Relaxed structures from a DFT study of an ordered monolayer of the phosphonic acid C12H24F3O3P (R-PO(OH)2 → RPO3H* + H*, R = 12,12,12-trifluorododecyl, H* on a surface anion) on bare α-Al2O3(0001)

They can include metastable forms, forms that only their symmetry keeps from distorting, and reference structures, such as a clean host or a free molecule. Many lattices were held, and may come from another functional. Learned potentials proposed many of the starting structures, and made any amorphous part.

A free molecule (12 C, 3 F, 24 H, 3 O and 1 P atoms), relaxed in rev-vdW-DF2:
43
pbc="F F F"
O 1.233 1.159 -7.437
P 0.314 -0.172 -7.444
O 1.08 -1.421 -7.655
O -0.813 0.11 -8.565
C -0.626 0.015 -5.922
C 0.24 -0.129 -4.666
C -0.577 0.01 -3.381
C 0.27 -0.131 -2.116
C -0.535 0.023 -0.827
C 0.312 -0.108 0.438
C -0.492 0.053 1.728
C 0.358 -0.071 2.992
C -0.445 0.093 4.282
C 0.415 -0.03 5.54
C -0.409 0.138 6.818
C 0.412 0.025 8.077
F 1.031 -1.193 8.186
F -0.356 0.18 9.199
F 1.399 0.974 8.141
H 2.116 0.977 -7.812
H -0.665 -0.436 -9.361
H -1.415 -0.755 -5.949
H -1.128 0.997 -5.954
H 0.745 -1.109 -4.683
H 1.036 0.636 -4.68
H -1.38 -0.751 -3.372
H -1.084 0.993 -3.374
H 1.079 0.622 -2.134
H 0.771 -1.117 -2.12
H -1.342 -0.734 -0.806
H -1.04 1.008 -0.827
H 1.121 0.646 0.416
H 0.814 -1.094 0.442
H -1.299 -0.703 1.753
H -0.997 1.038 1.723
H 0.863 -1.055 2.999
H 1.165 0.685 2.967
H -1.25 -0.664 4.311
H -0.95 1.077 4.276
H 1.215 0.73 5.518
H 0.914 -1.013 5.553
H -0.9 1.124 6.844
H -1.199 -0.628 6.881

A free molecule (12 C, 3 F, 24 H, 3 O and 1 P atoms), relaxed in rev-vdW-DF2:
43
pbc="F F F"
O 1.12 -1.271 -7.344
P 0.145 0.01 -7.507
O -0.634 0.008 -8.763
O 1.123 1.288 -7.346
C -0.746 0.014 -5.943
C 0.14 0.015 -4.69
C -0.682 0.013 -3.399
C 0.19 0.01 -2.143
C -0.615 0.007 -0.844
C 0.262 0.002 0.409
C -0.535 -0.001 1.713
C 0.351 -0.003 2.959
C -0.44 -0.008 4.267
C 0.461 -0.012 5.502
C -0.345 -0.017 6.802
C 0.518 -0.024 8.037
F -0.233 -0.03 9.182
F 1.333 1.076 8.106
F 1.335 -1.122 8.094
H 1.224 -1.735 -8.196
H 1.245 1.741 -8.202
H -1.402 -0.874 -5.963
H -1.401 0.902 -5.966
H 0.798 0.901 -4.707
H 0.801 -0.868 -4.708
H -1.347 0.897 -3.384
H -1.346 -0.873 -3.388
H 0.856 -0.873 -2.164
H 0.854 0.895 -2.159
H -1.28 0.891 -0.821
H -1.281 -0.878 -0.827
H 0.927 -0.882 0.385
H 0.929 0.885 0.39
H -1.2 0.882 1.738
H -1.199 -0.886 1.735
H 1.017 -0.886 2.933
H 1.014 0.883 2.937
H -1.103 -0.893 4.291
H -1.104 0.876 4.298
H 1.119 0.873 5.483
H 1.12 -0.897 5.476
H -0.994 0.871 6.869
H -0.995 -0.906 6.861

A free molecule (12 C, 3 F, 24 H, 3 O and 1 P atoms), relaxed in rev-vdW-DF2:
43
pbc="F F F"
O 1.015 1.235 -7.549
P 0.282 -0.212 -7.459
O 1.177 -1.375 -7.573
O -0.809 -0.164 -8.649
C -0.654 -0.071 -5.923
C 0.236 -0.13 -4.676
C -0.575 -0.054 -3.381
C 0.292 -0.129 -2.125
C -0.514 -0.037 -0.83
C 0.346 -0.112 0.431
C -0.462 -0.009 1.724
C 0.398 -0.075 2.985
C -0.413 0.033 4.276
C 0.456 -0.026 5.533
C -0.377 0.078 6.811
C 0.452 0.038 8.069
F 1.347 1.074 8.132
F -0.325 0.12 9.193
F 1.18 -1.117 8.177
H 1.891 1.159 -7.975
H -1.111 0.737 -8.869
H -1.238 0.866 -5.95
H -1.377 -0.905 -5.927
H 0.824 -1.064 -4.697
H 0.964 0.7 -4.704
H -1.315 -0.875 -3.365
H -1.158 0.886 -3.368
H 0.866 -1.075 -2.134
H 1.042 0.684 -2.148
H -1.266 -0.849 -0.808
H -1.087 0.909 -0.825
H 1.101 0.697 0.406
H 0.916 -1.061 0.43
H -1.034 0.939 1.722
H -1.214 -0.82 1.751
H 0.968 -1.023 2.991
H 1.151 0.735 2.958
H -0.987 0.978 4.27
H -1.162 -0.781 4.308
H 1.029 -0.969 5.544
H 1.195 0.793 5.509
H -1.101 -0.75 6.878
H -0.949 1.019 6.835

A free molecule (12 C, 3 F, 24 H, 3 O and 1 P atoms), relaxed in rev-vdW-DF2:
43
pbc="F F F"
O -1.073 -0.539 -7.483
P -0.073 0.738 -7.483
O 0.754 0.814 -8.706
O -1.059 1.984 -7.217
C 0.782 0.644 -5.902
C -0.119 0.526 -4.667
C 0.687 0.393 -3.374
C -0.194 0.268 -2.131
C 0.602 0.123 -0.834
C -0.281 -0.009 0.407
C 0.51 -0.151 1.707
C -0.378 -0.292 2.943
C 0.409 -0.428 4.246
C -0.491 -0.576 5.473
C 0.317 -0.717 6.764
C -0.541 -0.863 7.994
F -1.348 -1.969 7.936
F 0.215 -0.987 9.129
F -1.365 0.214 8.185
H -0.895 -1.101 -8.261
H -1.448 2.334 -8.042
H 1.423 1.54 -5.843
H 1.457 -0.226 -5.982
H -0.775 1.411 -4.606
H -0.783 -0.348 -4.78
H 1.349 -0.491 -3.444
H 1.355 1.268 -3.265
H -0.853 1.154 -2.06
H -0.866 -0.603 -2.247
H 1.263 -0.76 -0.908
H 1.271 0.997 -0.716
H -0.948 -0.884 0.288
H -0.945 0.873 0.479
H 1.178 -1.031 1.635
H 1.172 0.726 1.83
H -1.05 0.584 3.012
H -1.037 -1.173 2.821
H 1.063 0.455 4.373
H 1.084 -1.302 4.177
H -1.142 -1.459 5.351
H -1.157 0.3 5.551
H 0.96 0.164 6.925
H 0.973 -1.602 6.725

A slab (32 Al, 36 C, 9 F, 72 H, 57 O and 3 P atoms), relaxed in rev-vdW-DF2 with the first 20 atoms held:
209
Lattice="8.9827 -3.1117 0 -1.7965 9.3351 0 0 0 42" pbc="T T F"
Al 4.492 -1.556 1
Al 0.001 0 1
Al 3.594 3.112 1
Al -0.897 4.668 1
O 7.409 -2.522 1.137
O 2.917 -0.966 1.137
O 5.79 -0.487 1.137
O 8.362 -0.103 1.137
O 1.299 1.069 1.137
O 3.871 1.453 1.137
O 6.511 2.146 1.137
O 2.019 3.702 1.137
O 4.892 4.181 1.137
O 7.464 4.565 1.137
O 0.401 5.737 1.137
O 2.972 6.121 1.137
Al 5.39 1.038 2.002
Al 0.899 2.593 2.002
Al 4.492 5.705 2.002
Al 0.001 7.261 2.002
Al 7.187 -1.037 2.305
Al 2.695 0.52 2.298
Al 6.288 3.63 2.298
Al 1.798 5.186 2.298
O 4.279 0.061 3.304
O 6.79 0.559 3.307
O -0.215 1.621 3.307
O 2.294 2.106 3.291
O 5.116 2.489 3.291
O 0.609 4.044 3.305
O 3.373 4.741 3.291
O 5.893 5.231 3.305
O -1.118 6.291 3.296
O 1.401 6.778 3.296
O 4.208 7.156 3.306
O -0.28 8.715 3.297
Al 4.489 -1.556 4.185
Al 3.594 3.112 4.169
Al -0.896 4.671 4.188
Al -1.794 9.333 4.19
Al 5.411 1.023 4.642
Al 0.877 2.582 4.641
Al 4.495 5.73 4.641
Al 0.001 7.262 4.626
O 7.603 -2.591 5.524
O 5.634 -0.619 5.523
O 8.325 0.1 5.526
O 1.131 0.945 5.527
O 3.889 1.678 5.468
O 6.703 2.063 5.526
O 2.206 3.573 5.466
O 4.688 4.083 5.467
O 0.194 5.649 5.504
O 2.945 6.328 5.523
O -1.491 7.9 5.506
O 1.301 8.235 5.506
Al 2.762 0.525 6.394
Al 6.251 3.686 6.39
Al 1.768 5.125 6.389
Al 7.19 -1.037 6.579
Al 0.015 0.024 6.789
Al 8.057 1.558 6.785
Al 3.595 3.111 6.793
Al 2.705 7.757 6.776
O 0.619 4.253 7.546
O 6.067 5.117 7.548
O 4.1 -0.035 7.552
O 2.47 1.953 7.647
O 3.152 4.665 7.646
O 5.16 2.718 7.651
O 6.003 -2.068 7.769
O 8.666 -1.556 7.794
O 1.53 -0.501 7.802
O 6.892 0.504 7.791
O 7.765 3.125 7.807
O 1.501 6.714 7.813
Al 5.235 1.077 8.238
Al 1.004 2.707 8.219
Al 4.538 5.547 8.228
H 1.839 0.166 8.461
H 7.027 3.068 8.46
H 1.932 6.109 8.463
Al 0.006 7.262 8.952
H 5.596 -1.654 9.198
H 7.452 0.655 9.31
H 8.504 -2.089 9.398
O 1.081 3.224 9.938
O 2.776 -0.838 10.03
O 4.752 0.877 9.967
O 7.421 4.417 9.983
O 4.936 5.223 9.958
O 0.569 5.795 10.051
O 5.215 -1.619 10.162
O 8.613 -2.447 10.348
O 7.685 0.943 10.269
P 4.19 -0.47 10.493
P 0.228 4.379 10.524
P 6.366 5.38 10.528
H 2.53 3.693 11.938
H 6.371 -0.643 12.147
C 4.213 -0.411 12.285
C 0.449 4.225 12.302
C 6.267 5.087 12.295
H -0.6 7.768 12.277
H 5.802 4.086 12.375
H 3.526 0.386 12.618
H -0.056 3.274 12.552
H 1.966 7.966 12.599
C 1.927 4.157 12.739
H 5.561 5.808 12.742
H -0.102 5.033 12.812
C 5.63 -0.268 12.874
H 2.329 5.178 12.878
H 5.87 0.8 13.028
C -1.34 8.201 12.974
H 0.782 -0.093 13.157
H 4.158 2.796 13.672
H 1.676 2.321 13.832
H 7.892 -1.432 13.919
C 2.091 3.332 14.02
H 3.661 7.238 13.992
H 7.281 3.267 14.069
H 0.776 6.906 14.065
C 5.782 -1.053 14.177
C -1.312 7.396 14.274
C 3.536 3.19 14.5
C 7.21 -1.077 14.718
H 3.95 4.189 14.744
H 1.473 3.765 14.832
H 5.093 -0.658 14.949
C 0.096 7.285 14.853
H 7.54 -0.047 14.962
H 6.983 4.725 15.02
H 0.474 8.294 15.113
H 3.284 1.263 15.45
H 5.758 1.768 15.451
H 0.496 0.755 15.694
C 3.666 2.269 15.717
H 5.235 6.336 15.684
H -0.176 5.361 15.797
H 2.296 5.902 15.761
C 7.363 -1.974 15.945
C 0.205 6.367 16.067
C 5.093 2.14 16.255
C -0.196 1.08 16.495
H 3.004 2.635 16.526
H 5.476 3.145 16.523
C 1.637 6.241 16.585
H 6.673 -1.632 16.742
H 0.134 2.099 16.78
H -0.454 6.732 16.878
H 2.013 7.244 16.873
H 4.838 0.207 17.202
H 7.303 0.738 17.264
H 6.784 5.353 17.411
H 2.052 -0.28 17.463
C 5.2 1.22 17.473
H 1.398 4.288 17.485
H 3.867 4.797 17.474
C 8.923 -2.966 17.697
C 1.777 5.291 17.77
C 6.616 1.118 18.044
C 1.359 0.063 18.256
H 4.513 1.581 18.264
H 6.98 2.132 18.301
C 3.211 5.167 18.286
H 8.232 -2.635 18.498
H 1.701 1.078 18.539
H 1.122 5.635 18.595
H 3.59 6.173 18.55
H 6.352 -0.793 19.041
H -0.183 2.79 19.166
H 2.98 3.235 19.241
H -0.655 7.455 19.194
C 6.701 0.229 19.286
H 1.782 8.015 19.328
H 5.424 3.736 19.367
C 3.319 4.256 19.506
C -0.334 8.478 19.471
C 8.111 0.163 19.881
H -0.497 4.301 20.034
C 2.87 -0.904 20.067
H 6.003 0.611 20.054
C 4.729 4.196 20.093
H -1.043 8.819 20.247
H 3.205 0.126 20.283
H 2.621 4.612 20.284
H 5.091 5.223 20.273
H 7.834 -1.64 21.094
F 1.474 1.942 21.099
F 3.44 7.052 21.146
C 8.134 -0.585 21.217
F 7.079 2.848 21.237
H 0.825 6.558 21.174
H 4.454 2.366 21.266
C 4.759 3.416 21.411
C 1.119 7.606 21.355
H 7.427 -0.129 21.93
C 0.5 2.528 21.883
C 2.482 7.58 21.991
C 6.116 3.399 22.059
H 4.061 3.86 22.141
H 0.421 8.014 22.105
F 0.95 3.796 22.158
F 4.725 -0.501 22.329
F 6.565 4.658 22.371
F 0.496 1.845 23.062
F 2.515 6.827 23.125
F 6.135 2.673 23.212

A slab (32 Al, 36 C, 9 F, 72 H, 57 O and 3 P atoms), relaxed in rev-vdW-DF2 with the first 20 atoms held:
209
Lattice="5.3897 15.5586 0 -4.4914 1.5559 0 0 0 42" pbc="T T F"
Al -4.49 1.556 1
Al -0.897 4.668 1
Al -1.796 9.335 1
Al 1.797 12.447 1
O -1.574 0.59 1.137
O -3.192 2.625 1.137
O -0.621 3.009 1.137
O -2.472 5.258 1.137
O 0.401 5.737 1.137
O -1.519 7.677 1.137
O 1.121 8.369 1.137
O -0.497 10.404 1.137
O 2.074 10.789 1.137
O 0.223 13.037 1.137
O 3.096 13.516 1.137
O 1.176 15.456 1.137
Al -3.592 4.149 2.002
Al 0.001 7.261 2.002
Al -0.897 11.929 2.002
Al 2.696 15.04 2.002
Al -1.796 2.074 2.296
Al 1.796 5.191 2.292
Al 0.901 9.852 2.306
Al 0.002 14.52 2.303
O -0.218 1.61 3.303
O -2.205 3.665 3.277
O 0.612 4.046 3.283
O -1.122 6.3 3.276
O 1.396 6.789 3.304
O -0.282 8.72 3.31
O 2.486 9.4 3.303
O 0.503 11.443 3.306
O 3.318 11.828 3.302
O 1.586 14.076 3.303
O 4.101 14.556 3.311
O 2.417 16.485 3.314
Al -0.911 4.68 4.128
Al 2.687 7.784 4.209
Al 1.804 12.442 4.184
Al 0.903 17.106 4.189
Al 0.895 2.587 4.633
Al 0.008 7.291 4.635
Al 2.687 15.038 4.649
Al -0.88 11.919 4.657
O -0.662 3.22 5.427
O -3.355 2.502 5.508
O -2.289 5.142 5.468
O 0.191 5.644 5.463
O -1.522 7.877 5.5
O 1.325 8.283 5.537
O -0.698 10.276 5.545
O 2.086 10.979 5.496
O 0.457 12.947 5.478
O 2.913 13.426 5.521
O 4.001 16.024 5.528
O 1.183 15.682 5.573
Al -1.749 2.062 6.418
Al 1.733 5.185 6.414
Al 4.481 12.944 6.408
Al 0.88 9.872 6.468
Al -0.886 4.626 6.673
Al -0.005 0.091 6.799
Al -1.722 9.269 6.84
Al 1.85 12.389 6.792
O -0.367 1.664 7.62
O 0.605 4.205 7.561
O -1.323 6.193 7.602
O 0.628 11.33 7.601
O 3.423 11.999 7.584
O -2.941 1.107 7.746
O -2.108 3.591 7.69
O 1.6 6.644 7.651
O -0.179 8.788 7.753
O 2.438 9.312 7.841
O 1.48 14.042 7.777
O 4.228 14.494 7.772
Al 0.076 7.119 8.299
H -1.907 5.956 8.43
H -2.895 1.746 8.514
H -1.601 3.336 8.51
Al -0.736 12.097 8.545
H 0.946 13.69 8.549
H 4.789 14.165 8.54
H 1.759 9.291 8.553
Al 0.728 2.754 8.678
Al 2.75 15.023 8.942
O -2.371 5.275 9.689
O -3.524 2.774 9.855
O -0.481 3.636 9.929
O -0.071 6.267 9.896
O 2.466 10.901 9.879
O 0.512 12.577 9.851
O 1.316 15.816 9.894
O 2.84 13.482 10.011
O 3.939 15.941 10.016
P -0.966 5.048 10.317
P 0.013 0.123 10.403
P 1.949 12.272 10.364
H -2.45 6.941 11.781
C -1.153 5.233 12.096
C -4.412 1.689 12.2
H -1.226 1.859 12.201
H -0.781 7.363 12.155
C 1.828 12.152 12.162
H 0.547 13.89 12.295
H -1.91 4.494 12.412
C -1.596 6.669 12.428
H 1.092 11.352 12.367
H -3.398 1.402 12.528
H 2.804 11.796 12.539
H 4.78 14.889 12.519
H 0.441 2.233 12.61
H -0.205 4.97 12.596
H 2.229 14.202 12.72
C -0.359 1.486 12.776
C 1.414 13.463 12.835
H 1.244 7.04 13.5
C -1.977 6.888 13.892
H -1.575 9.013 13.878
H -2.044 3.124 14.168
H -2.801 6.201 14.172
C 2.09 6.777 14.164
C -0.724 1.424 14.26
C 1.064 13.294 14.316
H -1.526 0.673 14.406
H 0.239 12.561 14.417
H 4.303 13.494 14.393
H -1.126 6.621 14.548
H -0.389 3.526 14.63
C -1.192 2.779 14.786
H 0.14 1.063 14.852
H 1.926 12.858 14.86
H 1.486 15.34 14.874
C 0.653 14.614 14.967
H 0.444 8.768 15.226
C 1.697 7.041 15.617
H 2.12 9.167 15.62
H 0.865 6.366 15.902
C 1.286 8.49 15.89
H -2.898 4.528 16.018
C -1.614 2.807 16.253
H -1.95 8.326 16.282
H -2.434 2.08 16.421
C 0.243 14.509 16.436
H 3.491 14.719 16.395
H -1.244 4.923 16.484
H 3.898 12.233 16.537
C -2.067 4.205 16.675
H -0.776 2.473 16.895
H 5.157 15.023 16.891
H -0.353 10.476 17.022
H 1.079 14.092 17.031
C 4.318 14.308 17.008
C 0.889 8.726 17.347
H 1.326 10.851 17.431
H 0.051 8.049 17.611
C 0.488 10.167 17.673
H 0.715 4.5 17.821
H 1.729 8.429 18.006
C -2.507 4.331 18.131
H -3.339 3.627 18.333
H -2.112 6.454 18.255
H 2.638 16.039 18.367
C -2.942 5.754 18.483
C 3.887 14.277 18.472
H 3.043 13.571 18.599
H -1.077 0.811 18.819
H -1.68 4.021 18.8
H 3.34 10.539 18.939
C 3.477 15.659 18.983
C 0.095 10.329 19.141
H 4.709 13.877 19.096
H 0.543 12.443 19.32
H -0.744 9.645 19.37
C -0.29 11.753 19.54
H -0.151 6.094 19.678
H 0.933 9.991 19.779
C 1.135 4.368 19.942
H 1.545 6.49 19.999
H 0.301 3.679 20.176
H -3.599 1.872 20.319
C 0.729 5.802 20.28
C 3.076 15.692 20.456
H -2.523 5.616 20.599
H 2.251 14.98 20.634
H -1.909 2.244 20.698
F 2.513 12.229 20.809
C -2.727 1.534 20.909
C -0.64 11.816 21.031
H 3.92 15.338 21.077
H 2.977 9.629 21.254
F -0.919 7.924 21.436
F 0.106 14.058 21.44
C 3.531 11.642 21.526
H 0.196 11.444 21.645
C 0.413 5.964 21.769
F 1.192 8.224 21.951
H -0.462 5.36 22.058
F 0.103 2.014 22.205
C 0.123 7.386 22.16
C -3.069 1.583 22.399
H 1.261 5.63 22.388
H 1.433 16.526 22.625
F -2.277 3.819 22.751
F 3.132 11.645 22.832
C -3.353 2.976 22.893
H -2.235 1.196 23.007
F -0.218 7.506 23.475
F -3.701 3.001 24.212

A slab (32 Al, 36 C, 9 F, 72 H, 57 O and 3 P atoms), relaxed in rev-vdW-DF2 with the first 20 atoms held:
209
Lattice="5.3897 15.5586 0 -4.4914 1.5559 0 0 0 42" pbc="T T F"
Al -4.49 1.556 1
Al -0.897 4.668 1
Al -1.796 9.335 1
Al 1.797 12.447 1
O -1.574 0.59 1.137
O -3.192 2.625 1.137
O -0.621 3.009 1.137
O -2.472 5.258 1.137
O 0.401 5.737 1.137
O -1.519 7.677 1.137
O 1.121 8.369 1.137
O -0.497 10.404 1.137
O 2.074 10.789 1.137
O 0.223 13.037 1.137
O 3.096 13.516 1.137
O 1.176 15.456 1.137
Al -3.592 4.149 2.002
Al 0.001 7.261 2.002
Al -0.897 11.929 2.002
Al 2.696 15.04 2.002
Al -1.797 2.077 2.308
Al -2.69 6.744 2.299
Al 0.901 9.852 2.291
Al 4.489 12.964 2.299
O -0.221 1.629 3.307
O -2.2 3.668 3.327
O 0.618 4.044 3.323
O -1.11 6.276 3.29
O 1.406 6.766 3.289
O -0.273 8.702 3.277
O 2.484 9.404 3.29
O 0.509 11.451 3.277
O 3.309 11.826 3.291
O 1.575 14.078 3.306
O 4.085 14.572 3.306
O 2.407 16.507 3.317
Al -0.016 0.02 4.193
Al -0.901 4.68 4.204
Al -1.774 9.32 4.171
Al 1.791 12.438 4.161
Al 0.026 7.26 4.626
Al 3.583 10.349 4.632
Al 2.684 15.043 4.642
Al 0.902 2.622 4.656
O 1.364 8.244 5.439
O -0.625 10.281 5.444
O -1.41 0.504 5.543
O -0.631 3.205 5.532
O 0.207 5.634 5.531
O -1.495 7.853 5.474
O 2.067 11.023 5.514
O 0.373 12.912 5.488
O 2.908 13.387 5.491
O 1.144 15.689 5.49
O -3.437 2.548 5.567
O -2.249 5.174 5.552
Al -1.873 2.105 6.443
Al 1.796 5.238 6.45
Al 0.96 9.788 6.409
Al 4.477 12.957 6.414
Al 1.737 12.452 6.741
Al -0.826 4.649 6.828
Al -1.712 9.353 6.765
Al 5.347 15.476 6.82
O -0.181 8.895 7.525
O 1.342 13.989 7.532
O 0.737 4.21 7.64
O 1.668 6.652 7.627
O 2.383 9.346 7.591
O -2.966 1.11 7.708
O -1.989 3.556 7.701
O 4.149 14.43 7.71
O -0.379 1.523 7.808
O 0.61 11.372 7.768
O 3.233 11.918 7.784
O -1.068 6.225 7.929
Al -3.493 4.189 8.297
Al 0.297 7.445 8.311
Al 2.55 14.993 8.256
H -1.025 1.454 8.546
H 1.181 11.018 8.506
H 3.571 12.486 8.519
H -1.508 6.009 8.809
Al 3.485 10.131 8.78
O 0.686 8.087 9.936
O 1.94 10.417 9.923
O 0.004 13.107 9.94
O -0.544 10.354 10.033
O 2.124 14.684 9.982
O 0.709 2.647 10.053
P 0.704 9.558 10.421
O -1.672 5.57 10.46
P 1.159 13.713 10.732
H 2.08 11.714 10.796
H -0.27 5.016 11.011
P -2.997 5.105 11.052
O 2.035 12.562 11.359
O 0.577 4.74 11.518
H 4.452 13.89 11.784
H 0 7.429 12.11
H -2.007 3.321 12.216
C 0.874 9.396 12.212
C 0.59 14.629 12.177
H -0.048 1.396 12.363
H 1.938 9.133 12.369
C -2.712 4.114 12.524
H 3.66 11.513 12.641
H 1.483 15.096 12.633
H 0.706 10.381 12.68
C -0.031 8.296 12.788
H -1.083 8.639 12.798
C 0.52 1.939 13.141
C -0.196 13.78 13.192
H -2.183 4.747 13.257
H -0.138 2.742 13.517
H 1.343 12.346 13.741
H 3.589 12.889 13.72
H -0.205 5.794 13.818
H -2.94 1.753 13.891
H 1.473 7.607 14.179
C 0.386 7.826 14.183
C 0.602 12.995 14.235
H 4.492 15.297 14.202
C -3.616 2.541 14.28
H -0.937 11.494 14.382
C -0.371 6.564 14.595
H -1.461 6.775 14.598
H 0.235 8.626 14.931
H 1.171 13.684 14.891
C -0.326 0.321 14.952
H -3.032 3.09 15.045
C -0.362 12.149 15.07
H -1.018 1.097 15.331
H -0.532 3.949 15.534
H 3.376 11.258 15.538
H 1.029 10.61 15.691
H 1.736 15.785 15.71
H 1.125 5.794 15.957
C 0.035 5.997 15.954
H 3.799 13.616 16.045
H -1.338 9.836 16.149
C 0.274 11.277 16.15
C 1.003 16.521 16.097
C -0.721 4.717 16.311
H -1.811 4.921 16.279
H -0.136 6.753 16.743
C 4.358 14.216 16.79
H -3.836 1.562 16.85
C -0.772 10.439 16.888
H 0.824 11.91 16.873
H 3.631 14.94 17.206
H -1.034 2.115 17.352
H 2.974 9.558 17.353
H 0.564 8.849 17.501
H 1.134 14.165 17.479
H 0.719 3.896 17.706
C -0.359 4.153 17.684
H -1.789 8.04 17.885
H 3.238 11.881 17.873
C 0.381 14.858 17.903
H -2.262 3.19 18.04
C -0.199 9.509 17.956
C -1.185 2.93 18.087
H -0.497 4.944 18.447
C -1.269 8.659 18.644
C 3.787 12.496 18.614
H 0.339 10.11 18.716
H 0.925 15.468 18.653
H 2.45 7.767 19.076
H 3.046 13.185 19.056
H 0.57 12.425 19.249
H 0.073 7.1 19.319
H 3.81 15.951 19.367
H 0.212 2.113 19.525
C -0.846 2.434 19.491
H -2.273 6.26 19.725
C -0.705 7.763 19.745
C -0.131 13.149 19.707
H 2.659 10.252 19.798
H -2.802 1.58 19.856
C -1.741 1.296 19.983
H -0.926 3.28 20.197
H 0.468 13.76 20.407
C -1.766 6.921 20.454
H -0.188 8.389 20.494
C 3.289 10.837 20.493
H 1.955 6.032 20.875
H 0.032 10.677 21.037
H 2.628 11.562 20.999
H -0.408 5.369 21.179
F 3.286 14.229 21.302
C -1.472 0.977 21.456
F -2.891 4.433 21.519
C -0.581 11.451 21.528
H -0.419 0.696 21.616
C -1.152 6.08 21.576
F 1.968 8.498 21.604
F 1.729 15.664 21.88
C 3.078 15.405 21.986
H -1.678 1.856 22.09
H 0.079 12.001 22.219
C -2.164 5.275 22.345
H -0.632 6.722 22.307
C 2.893 9.179 22.375
F 1.41 4.504 22.985
F -1.031 9.804 23.196
F 2.173 10.031 23.164
F -1.592 4.475 23.289
F 3.327 15.145 23.299
